Relaxed structures from a DFT study of a free-standing (001) film of 6 cation layers cut from monoclinic (P21/c) ZrO2; with 2 HCl taken up on each face per 27 Å² cell

They can include metastable forms, forms that only their symmetry keeps from distorting, and reference structures, such as a clean host or a free molecule. Many lattices were held, and may come from another functional. Learned potentials proposed many of the starting structures, and made any amorphous part.

A film (4 Cl, 4 H, 24 O and 12 Zr atoms), relaxed in r2SCAN+rVV10:
44
Lattice="5.1297 0 0 0 5.2336 0 0 0 32.2" pbc="T T F"
Cl 2.083 1.032 7.015
Cl 4.109 3.677 7.589
H 5.128 1.006 7.7
H 1.269 4.213 7.936
O 4.726 1.091 8.588
O 1.476 4.096 8.881
Zr 2.998 0.244 9.256
Zr 0.121 2.775 9.728
O 1.8 1.614 10.125
O 3.716 3.987 10.636
O 4.153 1.326 11.006
O 0.955 3.617 11.525
Zr 2.597 2.412 11.952
Zr 4.843 5.033 12.328
O 1.363 0.988 12.73
O 3.285 3.923 13.311
O 3.729 1.36 13.609
O 0.513 4.293 14.197
Zr 2.174 0.244 14.581
Zr 4.415 2.86 14.98
O 0.95 1.683 15.354
O 2.854 3.974 15.958
O 3.309 1.299 16.242
O 0.083 3.59 16.845
Zr 1.748 2.414 17.219
Zr 3.989 5.029 17.618
O 0.52 0.981 18.002
O 2.433 3.914 18.59
O 2.876 1.351 18.888
O 4.799 4.284 19.469
Zr 1.317 0.241 19.871
Zr 3.563 2.862 20.248
O 0.075 1.656 20.675
O 2.007 3.948 21.193
O 2.444 1.287 21.564
O 4.359 3.661 22.075
Zr 0.909 2.499 22.471
Zr 3.162 5.03 22.944
O 4.685 1.177 23.319
O 1.435 4.181 23.613
H 4.894 1.057 24.263
H 1.034 4.264 24.5
Cl 2.051 1.596 24.611
Cl 4.079 4.241 25.185
